Relaxed crystal structures

BeSiO3 (R-3c), relaxed in r2SCAN:
{"group": "R-3c", "cell": {"a": 4.482, "c": 12.556}, "sites": [["Si", "6b", 0, 0, 0], ["Be", "6a", 0, 0, 0.25], ["O", "18e", 0.3497, 0, 0.25]]}
